Relaxed point defects in SrGe2P2 (P42mc)

Each is one defect in a periodic cell, named by the atoms that it adds and removes. Nearby atoms may have rearranged, and its site needn't be the most stable one. Unless it was free, the lattice is the bulk crystal's, which may come from another functional.

P in place of one Ge atom (Ge47P49Sr24, charge +1), relaxed in r2SCAN+rVV10:
120
Lattice="7.5031 -7.5031 8.2751 7.5031 -7.5031 -8.2751 7.5031 15.0061 0" pbc="T T T"
Ge 11.239 -1.264 -7.288
Ge 11.25 1.226 -7.312
P 9.328 -9.221 -6.153
P 9.306 -5.779 -6.093
P 9.304 -1.725 -6.094
P 13.177 -1.724 -6.119
P 9.322 1.719 -6.14
P 13.186 1.704 -6.138
P 13.189 5.775 -6.137
P 13.205 9.21 -6.142
Ge 9.982 3.75 -5.255
Ge 12.527 3.74 -5.262
Ge 9.961 -3.751 -5.222
Ge 12.532 -3.749 -5.224
Sr 15.017 0.009 -4.133
Sr 7.489 0.051 -4.149
Sr 15 7.458 -4.144
Sr 11.274 -7.528 -3.931
Sr 11.279 0.027 -3.936
Sr 11.253 7.489 -3.914
Ge 13.79 -3.749 -3.161
Ge 16.267 -3.744 -3.169
Ge 6.248 3.744 -3.171
Ge 8.735 3.731 -3.168
Ge 13.765 3.756 -3.171
Ge 16.248 3.776 -3.17
Ge 6.3 -3.752 -3.144
P 8.765 -3.747 -3.141
P 9.209 -5.576 -2.075
P 9.207 -1.918 -2.075
P 13.295 -9.318 -1.997
P 5.836 -5.696 -1.993
P 13.3 -5.688 -2.005
P 16.731 -5.683 -2.002
P 5.837 -1.807 -1.998
P 13.3 -1.813 -2.003
P 16.734 -1.811 -1.992
P 5.773 1.812 -1.991
P 9.226 1.788 -1.997
P 13.297 1.819 -1.996
P 16.721 1.839 -1.997
P 5.781 5.681 -1.995
P 9.204 5.666 -1.99
P 13.283 5.685 -1.995
P 16.735 5.717 -1.991
P 9.251 9.316 -1.997
Ge 11.263 -9.98 -1.121
Ge 11.273 -5.016 -1.145
Ge 3.781 -2.472 -1.138
Ge 11.271 -2.484 -1.145
Ge 18.766 -2.483 -1.115
Ge 3.744 2.481 -1.112
Ge 11.259 2.474 -1.127
Ge 18.761 2.483 -1.123
Ge 11.247 5.018 -1.125
Ge 11.287 9.986 -1.132
Sr 15.006 -7.497 0.004
Sr 7.496 0.007 0.016
Sr 15.016 0 0.006
Sr 7.509 7.505 0.001
Sr 15 7.494 0.018
Sr 7.501 14.998 0
Sr 15.006 -11.257 0.211
Sr 15.021 -3.744 0.229
Sr 7.5 3.755 0.233
Sr 15.017 3.751 0.236
Sr 7.506 11.248 0.223
Sr 7.463 -3.751 0.28
Ge 11.235 -6.269 0.942
Ge 11.236 -1.236 0.944
Ge 11.26 -8.754 0.971
Ge 3.756 -1.228 0.955
Ge 18.758 -1.244 0.971
Ge 11.252 1.247 0.963
Ge 18.764 1.243 0.966
Ge 3.737 1.263 0.987
Ge 11.255 6.26 0.962
Ge 11.264 8.748 0.96
P 13.203 -9.208 2.143
P 9.311 -5.784 2.123
P 13.171 -5.776 2.106
P 5.681 -1.706 2.145
P 9.309 -1.719 2.119
P 13.172 -1.715 2.116
P 9.322 1.721 2.142
P 13.191 1.712 2.133
P 9.323 5.796 2.143
P 13.192 5.788 2.135
P 9.329 9.226 2.132
P 13.189 9.225 2.145
P 9.341 -9.225 2.165
P 16.825 -1.715 2.15
P 5.673 1.725 2.159
P 16.845 1.723 2.158
Ge 12.584 -11.257 3.007
Ge 5.02 -3.746 3.018
Ge 9.981 -3.749 3.004
Ge 12.524 -3.747 3.002
Ge 12.537 3.748 3.01
Ge 17.52 3.75 3.035
Ge 9.989 3.758 3.01
Ge 9.983 11.259 3.013
Sr 7.517 0.004 4.145
Sr 15.004 -0.002 4.141
Sr 15.002 7.498 4.147
Sr 11.258 -7.499 4.361
Sr 11.266 0.002 4.366
Sr 11.266 7.503 4.37
Ge 6.265 -3.749 5.103
Ge 8.748 -3.748 5.1
Ge 16.265 3.75 5.111
Ge 13.778 3.75 5.1
P 5.789 -5.682 6.28
P 9.22 -5.686 6.274
P 9.219 -1.814 6.28
P 13.302 1.815 6.273
P 13.297 5.681 6.277
P 16.743 5.687 6.28
Ge 11.25 -2.48 7.16
Ge 11.265 2.467 7.152

One Sr vacancy (Ge48P48Sr23, charge -2), relaxed in r2SCAN+rVV10:
119
Lattice="7.5031 -7.5031 8.2751 7.5031 -7.5031 -8.2751 7.5031 15.0061 0" pbc="T T T"
Ge 11.261 -1.243 -7.292
Ge 11.253 1.241 -7.293
P 9.383 -9.214 -6.052
P 9.383 -5.781 -6.058
P 9.345 -1.735 -6.106
P 13.213 -1.7 -6.135
P 9.302 1.702 -6.139
P 13.171 1.742 -6.112
P 13.128 5.783 -6.055
P 13.134 9.212 -6.065
Ge 12.572 -3.742 -5.256
Ge 9.941 3.742 -5.255
Ge 10.04 -3.754 -5.218
Ge 12.473 3.755 -5.216
Sr 7.5 -7.5 -4.252
Sr 7.509 -0.016 -4.132
Sr 15.021 0.019 -4.131
Sr 11.251 -7.509 -3.913
Sr 11.252 -0.001 -3.917
Sr 11.279 7.509 -3.912
Ge 13.784 -3.764 -3.161
Ge 16.261 -3.766 -3.155
Ge 6.263 -3.747 -3.159
Ge 8.755 -3.742 -3.156
Ge 13.759 3.743 -3.157
Ge 16.25 3.746 -3.156
Ge 6.253 3.765 -3.158
Ge 8.729 3.762 -3.159
P 13.27 -9.32 -2.031
P 5.805 -5.689 -1.985
P 9.213 -5.686 -1.988
P 13.296 -5.697 -1.985
P 16.719 -5.709 -1.985
P 5.798 -1.813 -1.981
P 9.218 -1.809 -1.971
P 13.295 -1.822 -2.006
P 16.715 -1.827 -1.987
P 5.796 1.821 -1.998
P 9.218 1.818 -2.003
P 13.294 1.805 -1.981
P 16.713 1.812 -1.976
P 5.792 5.7 -1.981
P 9.214 5.696 -1.983
P 13.299 5.68 -1.981
P 16.703 5.688 -1.982
P 9.239 9.316 -2.032
Ge 11.248 -9.979 -1.124
Ge 11.256 -5.033 -1.123
Ge 3.746 -2.482 -1.13
Ge 11.263 -2.482 -1.124
Ge 18.762 -2.49 -1.127
Ge 3.754 2.479 -1.129
Ge 11.252 2.476 -1.127
Ge 18.767 2.478 -1.133
Ge 11.255 5.027 -1.12
Ge 11.261 9.974 -1.125
Sr 15.001 -7.651 0.017
Sr 7.497 0.018 0.013
Sr 15.009 -0.023 0.014
Sr 15.006 7.499 0.017
Sr 7.506 7.648 0.018
Sr 15.005 -11.73 0.23
Sr 7.504 -3.756 0.22
Sr 15.01 -3.795 0.225
Sr 7.504 3.789 0.227
Sr 15.013 3.752 0.226
Sr 7.507 11.726 0.243
Ge 11.256 -8.754 0.979
Ge 11.253 -6.265 0.973
Ge 18.761 -1.252 0.965
Ge 3.746 -1.237 0.961
Ge 11.259 -1.243 0.963
Ge 3.749 1.246 0.965
Ge 11.25 1.239 0.961
Ge 18.768 1.231 0.956
Ge 11.259 6.26 0.976
Ge 11.259 8.748 0.976
P 9.304 -9.206 2.139
P 9.318 -5.79 2.146
P 13.189 -5.795 2.148
P 5.706 -1.72 2.106
P 9.322 -1.71 2.128
P 13.188 -1.721 2.144
P 16.809 -1.725 2.128
P 5.703 1.728 2.123
P 9.325 1.717 2.146
P 13.19 1.709 2.119
P 16.814 1.714 2.109
P 13.215 9.201 2.134
P 13.178 -9.253 2.159
P 9.325 5.79 2.152
P 13.195 5.788 2.153
P 9.341 9.249 2.159
Ge 5.073 -3.758 2.998
Ge 12.525 -3.757 3.018
Ge 9.978 -3.747 3.004
Ge 12.538 3.741 3.005
Ge 9.991 3.752 3.022
Ge 17.447 3.752 3.004
Ge 12.48 -11.27 3.053
Ge 10.041 11.263 3.058
Sr 7.495 -0.015 4.14
Sr 15.008 0.016 4.141
Sr 7.513 -7.506 4.294
Sr 11.239 -7.519 4.373
Sr 11.264 -0.007 4.369
Sr 11.262 7.509 4.375
Ge 6.271 -3.755 5.093
Ge 8.764 -3.756 5.102
Ge 13.751 3.751 5.103
Ge 16.244 3.757 5.099
P 5.775 -5.688 6.252
P 9.243 -5.688 6.264
P 9.237 -1.814 6.26
P 13.269 1.805 6.251
P 13.274 5.681 6.267
P 16.734 5.687 6.266
Ge 11.259 -2.473 7.163
Ge 11.253 2.463 7.16
